Relaxed structures: amorphous Ge13.5Sb13Ga11Se62.5

A learned potential made each cell by melting and quenching, and set its density. DFT then relaxed only the atoms.

A cell of the glass (Ga9Ge11Sb11Se51), relaxed in r2SCAN-D3:
82
Lattice="13.4375 0 0 0 13.4375 0 0 0 13.4375" pbc="T T T"
Se 6.513 3.546 0.233
Ge 7.256 1.257 0.44
Ga 9.413 11.728 0.381
Ge 0.91 10.517 1.117
Ge 10.954 2.342 1.234
Se 0.005 12.723 1.366
Se 9.54 4.128 1.627
Sb 6.842 8.787 1.615
Se 9.184 7.795 1.87
Ge 2.454 4.633 2.226
Se 12.661 9.228 2.316
Ga 5.877 3.215 2.595
Se 2.725 10.233 2.706
Se 9.683 11.903 2.758
Se 7.277 1.161 2.891
Se 3.545 6.739 2.878
Ge 11.947 11.543 2.905
Se 3.622 2.676 3.013
Sb 3.257 12.998 2.979
Sb 6.094 12.189 3.275
Se 11.753 1.844 3.43
Se 0.483 4.921 3.427
Se 6.798 4.814 4.079
Sb 9.949 3.596 4.237
Ga 0.724 9.81 4.263
Se 11.195 5.869 4.437
Sb 9.005 7.267 4.447
Ge 4.925 6.091 4.754
Ga 1.815 6.396 4.782
Se 13.047 11.808 4.945
Se 10.217 9.451 5.129
Se 5.744 8.262 5.173
Se 2.619 13.253 5.416
Se 6.42 12.097 5.761
Se 0.998 8.269 5.948
Se 3.367 5.302 6.287
Ga 4.738 0.198 6.437
Se 5.474 2.478 6.687
Se 9.898 13.134 6.702
Sb 12.049 0.972 7.223
Se 11.29 3.517 7.233
Ge 9.884 8.933 7.378
Ge 5.813 8.154 7.598
Se 9.921 6.622 7.724
Se 7.668 9.602 8.166
Se 1.901 2.156 8.345
Sb 3.788 9.733 8.413
Se 6.244 6.099 8.646
Ge 4.274 2.248 8.667
Se 11.354 10.027 8.832
Ga 9.265 0.071 8.986
Se 4.554 13.267 8.982
Se 0.632 11.889 9.07
Se 8.064 2.138 9.208
Ge 10.168 3.086 9.313
Se 2.033 8.073 9.313
Ga 8.257 7.142 9.387
Ge 2.185 0.13 9.527
Se 11.547 1.084 9.829
Se 0.16 4.689 10.299
Se 4.886 3.55 10.513
Se 8.294 12.037 10.516
Ga 9.768 10.159 10.642
Se 5.007 10.253 10.608
Sb 11.764 6.524 10.771
Se 9.799 4.723 10.925
Se 3.15 6.9 10.964
Se 8.953 8.044 11.432
Sb 13.24 12.275 11.7
Se 2.152 0.441 11.847
Se 1.18 10.076 12.287
Sb 4.096 8.733 12.516
Sb 4.103 2.35 12.725
Ga 0.048 4.599 12.659
Se 11.142 10.555 12.659
Se 5.531 0.067 12.878
Se 12.693 2.325 13.147
Se 9.5 0.773 13.159
Se 6.02 7.127 13.221
Se 12.215 6.468 13.329
Se 2.4 4.92 13.368
Se 7.272 10.76 13.402

A cell of the glass (Ga9Ge11Sb11Se51), relaxed in r2SCAN-D3:
82
Lattice="13.4375 0 0 0 13.4375 0 0 0 13.4375" pbc="T T T"
Se 1.935 2.164 0.086
Se 5.73 2.167 0.158
Se 9.61 2.543 0.296
Se 9.348 6.326 0.545
Ga 1.694 8.019 0.604
Se 12.696 8.373 0.874
Se 7.052 9.446 1.018
Se 5.736 5.638 1.233
Ga 12.88 5.845 1.232
Sb 10.856 12.387 1.331
Ge 3.813 2.056 1.52
Se 3.27 9.527 1.473
Ge 7.668 1.96 1.572
Se 1.856 5.827 1.642
Ge 9.713 4.376 1.822
Se 13.389 12.076 1.887
Se 7.87 13.102 1.987
Sb 7.515 7.2 2.216
Se 3.231 13.314 2.384
Se 10.196 10.152 2.551
Se 11.703 4.8 3.04
Se 8.027 3.575 3.327
Sb 5.655 11.99 3.256
Se 3.925 3.267 3.538
Se 0.315 1.907 3.972
Ge 13.034 13.163 3.954
Sb 10.927 7.757 4.491
Se 0.066 7.987 4.451
Sb 2.917 1.16 4.707
Se 5.315 7.084 4.744
Se 7.366 10.403 4.737
Ge 9.657 11.015 4.715
Se 10.562 13.289 4.877
Se 5.853 0.363 5.105
Se 3.67 10.799 5.124
Se 1.501 4.843 5.763
Se 0.453 12.013 5.812
Sb 3.657 8.495 6.205
Ge 13.435 6.5 6.298
Sb 7.211 7.761 6.349
Se 10.637 9.593 6.311
Se 11.029 5.9 6.494
Ga 12.096 13.116 6.935
Sb 5.919 11.731 6.985
Se 8.255 2.048 7.228
Se 4.097 2.776 7.407
Se 7.393 5.329 7.496
Se 12.11 1.994 7.658
Se 8.538 11.66 7.867
Ga 2.371 4.388 7.95
Se 5.596 8.916 8.013
Se 0.191 7.484 8.417
Ge 5.369 4.419 8.499
Ge 7.801 0.258 8.726
Ga 9.994 2.536 8.74
Se 1.98 0.571 8.765
Se 2.475 10.351 8.808
Se 3.787 6.11 8.862
Ga 11.44 6.653 8.905
Se 12.06 11.639 8.963
Se 5.594 13.341 9.241
Ga 0.175 1.849 9.634
Ge 1.034 12.068 9.562
Se 0.793 4.113 9.733
Se 10.295 4.635 9.973
Ga 7.94 5.364 9.98
Se 6.408 3.582 10.449
Se 9.251 0.963 10.545
Se 10.457 8.16 10.482
Ga 11.187 12.952 10.849
Se 7.307 7.334 11.14
Ge 2.767 10.048 11.151
Se 1.906 7.86 11.604
Se 5 10.502 11.622
Se 12.686 1.101 11.692
Sb 12.459 9.236 11.736
Se 1.294 11.784 11.924
Sb 5.162 6.435 12.277
Se 10.515 11.152 12.436
Sb 1.851 4.575 12.536
Se 12.717 4.862 12.54
Ge 5.005 8.881 13.388

A cell of the glass (Ga9Ge11Sb11Se51), relaxed in r2SCAN-D3:
82
Lattice="13.4375 0 0 0 13.4375 0 0 0 13.4375" pbc="T T T"
Se 2.539 6.608 0.015
Se 0.456 1.041 0.069
Se 9.828 10.503 0.052
Se 8.456 6.856 0.74
Se 5.351 8.821 0.804
Sb 9.036 1.248 0.918
Ge 5.599 11.043 1.389
Se 12.373 8.335 1.525
Se 10.813 3.009 1.598
Sb 5.6 2.442 1.7
Ge 0.478 10.128 1.909
Se 5.511 5.047 1.975
Ga 3.121 5.415 2.13
Se 3.516 12.09 2.108
Se 1.633 3.556 2.349
Se 12.775 12.121 2.431
Se 7.736 1.814 3.083
Sb 2.845 9.62 3.092
Se 6.878 11.232 3.327
Ge 11.788 7.861 3.778
Se 11.964 5.488 4.021
Ge 0.805 4.77 4.219
Se 2.402 6.569 4.156
Se 9.427 8.166 4.211
Ga 4.891 12.231 4.192
Ga 12.077 11.355 4.593
Se 5.608 7.892 4.69
Se 9.694 11.647 4.928
Se 5.105 0.975 5.117
Sb 5.542 5.326 5.133
Ge 1.276 1.155 5.175
Se 13.008 9.243 5.238
Sb 10.23 0.681 5.278
Se 3.348 10.796 5.415
Se 8.068 4.767 5.479
Ge 9.169 6.762 6.125
Se 12.593 13.272 6.111
Se 0.898 3.451 6.167
Sb 4.59 8.666 6.987
Ge 4.247 0.622 7.274
Se 1.954 0.226 7.389
Se 11.122 6.415 7.391
Se 1.86 8.257 7.425
Se 8.953 0.885 7.521
Se 4.704 5.943 7.669
Se 7.839 7.922 7.86
Se 1.336 10.561 7.892
Sb 8.476 11.847 8.178
Se 10.828 10.223 8.284
Se 5.38 12.297 8.489
Se 4.743 2.524 8.556
Ga 10.095 8.003 8.863
Ga 6.729 5.888 8.958
Se 8.203 4.135 9.296
Ga 12.952 10.32 9.496
Sb 11.995 0.681 9.672
Se 0.691 2.427 9.797
Se 2.291 5.461 9.802
Ga 2.02 7.929 9.851
Sb 5.294 0.768 10.401
Sb 13.17 4.969 10.366
Se 8.753 13.042 10.492
Se 3.909 9.045 10.624
Se 13.274 8.227 10.686
Se 12.902 12.185 11.046
Se 2.961 13.126 11.015
Se 10.195 7.081 11.094
Se 7.367 9.436 11.078
Se 5.99 6.274 11.341
Se 10.74 2.203 11.444
Ge 1.904 1.631 11.743
Ga 3.706 5.296 11.794
Sb 8.369 5.011 11.858
Ge 8.141 11.388 12.085
Se 3.807 2.971 12.372
Ge 8.94 8.451 12.639
Se 13.276 4.849 12.917
Ga 3.343 8.898 12.934
Se 7.168 2.576 13.023
Ge 12.253 2.738 13.191
Se 1.522 10.437 13.215
Se 6.333 12.549 13.156

A cell of the glass (Ga10Ge11Sb10Se52), relaxed in r2SCAN-D3:
83
Lattice="13.4806 0 0 0 13.4806 0 0 0 13.4806" pbc="T T T"
Se 5.991 13.309 0.064
Ga 4.842 1.809 0.183
Se 5.786 7.94 0.307
Se 0.684 11.581 0.364
Se 10.945 13.072 0.529
Se 0.266 7.622 0.586
Sb 0.09 3.752 0.71
Ge 9.947 1.716 0.821
Se 1.024 1.337 0.977
Se 11.252 3.442 1.8
Se 2.988 9.869 1.818
Ge 5.109 4.531 1.985
Se 3.236 5.955 2.141
Se 8.434 11.526 2.191
Ga 7.014 13.475 2.168
Ge 4.387 8.02 2.276
Se 4.053 2.475 2.366
Se 8.37 1.931 2.514
Ga 0.891 8.879 2.531
Se 12.321 10.318 3.023
Se 7.067 5.175 3.129
Se 11.269 6.739 3.14
Se 0.845 4.032 3.646
Se 11.956 0.508 3.893
Se 2.153 12.553 4.068
Se 5.561 0.117 4.153
Ge 13.338 12.178 4.292
Ge 11.082 8.656 4.44
Ge 7.92 11.156 4.4
Se 5.193 8.241 4.513
Se 8.652 8.804 4.482
Se 1.447 7.916 4.737
Se 5.561 11.304 4.688
Ga 13.226 2.267 4.877
Sb 12.99 5.794 5.059
Ga 6.027 6.046 5.084
Se 4.459 4.341 5.829
Se 9.128 12.564 5.841
Se 11.492 3.521 6.101
Se 7.937 2.974 6.447
Ga 1.862 12.977 6.435
Se 1.396 1.871 6.596
Ga 0.506 9.203 6.574
Se 11.704 8.25 6.738
Se 13.279 11.561 6.674
Se 7.273 6.527 7.169
Sb 8.652 8.703 7.372
Se 0.829 5.476 7.693
Sb 4.348 7.725 7.796
Sb 5.92 2.248 7.867
Se 6.455 10.566 8.018
Se 3.529 12.585 8.006
Sb 9.719 2.082 8.073
Ge 13.143 3.266 8.087
Sb 3.376 4.981 8.143
Ga 8.278 12.235 8.062
Se 1.964 8.782 8.526
Se 10.31 11.451 9.04
Se 7.596 0.719 9.347
Se 10.007 4.415 9.279
Ga 2.417 11.084 9.427
Se 6.201 4.238 9.648
Se 8.97 7.815 10.06
Se 0.136 11.328 10.101
Se 5.44 7.825 10.296
Se 13 7.441 10.425
Ge 5.927 10.253 10.37
Ga 9.414 10.162 10.744
Se 3.948 11.124 11.301
Ge 10.93 7.433 11.425
Ge 10.619 3.893 11.511
Ge 4.629 3.99 11.451
Se 3.565 1.935 11.594
Se 12.897 3.314 11.586
Se 2.882 5.57 11.604
Se 7.508 10.867 11.937
Se 9.107 2.222 12.122
Sb 0.053 9.606 12.19
Sb 3.641 8.016 12.31
Sb 13.088 0.186 12.621
Se 10.909 9.557 12.668
Se 10.223 5.793 12.924
Se 6.192 4.047 13.309

A cell of the glass (Ga9Ge11Sb11Se51), relaxed in r2SCAN-D3:
82
Lattice="13.4375 0 0 0 13.4375 0 0 0 13.4375" pbc="T T T"
Se 5.063 0.474 0.084
Ge 12.29 4.326 0.159
Se 9.894 10.718 0.318
Ga 11.12 12.775 0.321
Sb 7.467 12.569 0.382
Se 10.08 5.079 0.499
Se 6.295 10.214 0.829
Se 1.739 0.154 1.234
Se 3.748 4.045 1.487
Ga 0.743 9.045 1.785
Se 12.815 2.896 1.878
Se 6.484 6.67 1.933
Se 2.821 7.717 1.883
Ga 1.851 5.485 1.993
Se 12.056 7.892 2.004
Sb 9.943 3.161 2.3
Sb 4.133 13.106 2.558
Se 11.511 12.855 2.708
Se 7.258 2.89 2.88
Ge 0.423 12.878 2.971
Ga 5.613 4.513 3.137
Ge 6.699 10.574 3.138
Ga 4.77 7.576 3.471
Se 6.877 12.872 3.559
Se 0.99 10.618 3.747
Ga 12.162 6.449 3.927
Se 3.907 1.811 3.953
Sb 11.677 10.09 4.039
Se 0.781 5.103 4.169
Se 10.045 5.262 4.186
Se 8.669 9.628 4.248
Se 4.863 9.761 4.35
Se 0.431 0.995 4.804
Se 4.642 5.743 4.981
Se 10.052 1.508 5.415
Sb 1.692 7.254 5.483
Se 12.472 8.018 5.772
Ge 4.943 0.812 6.013
Sb 8.535 11.641 5.993
Ge 10.078 3.767 6.132
Se 3.377 12.236 6.182
Ga 11.98 0.384 6.311
Se 11.226 11.434 6.427
Ga 1.74 0.366 6.836
Se 7.874 3.764 6.977
Se 3.194 2.307 7.363
Se 11.823 4.514 7.476
Se 4.281 8.76 7.704
Se 1.651 6.216 7.795
Se 7.606 10.113 7.862
Sb 7.803 6.033 8.224
Se 13.301 0.422 8.272
Sb 5.219 11.058 8.629
Ge 2.395 8.17 8.964
Se 5.427 5.677 9.183
Se 0.714 9.814 9.33
Se 9.989 1.481 9.475
Ga 10.704 3.772 9.466
Ge 3.777 1.623 9.605
Sb 10.496 8.243 9.588
Se 6.146 1.728 9.719
Se 10.982 10.819 9.947
Se 2.732 13.004 10.128
Se 9.172 5.356 10.332
Ge 5.526 3.827 10.657
Se 3.185 3.42 11.022
Se 2.466 7.271 11.142
Se 8.379 8.504 11.089
Se 5.025 10.063 11.062
Se 7.722 12.47 11.216
Se 12.485 3.436 11.268
Ge 0.497 8.614 11.4
Ge 11.199 1.406 11.482
Ge 9.218 10.675 11.461
Se 11.945 7.359 11.554
Se 12.694 13.143 12.032
Sb 3.66 11.833 12.323
Se 6.7 4.12 12.679
Se 0.724 10.227 13.147
Se 9.716 1.352 13.376
Se 0.687 5.765 13.388
Sb 4.956 5.862 13.406
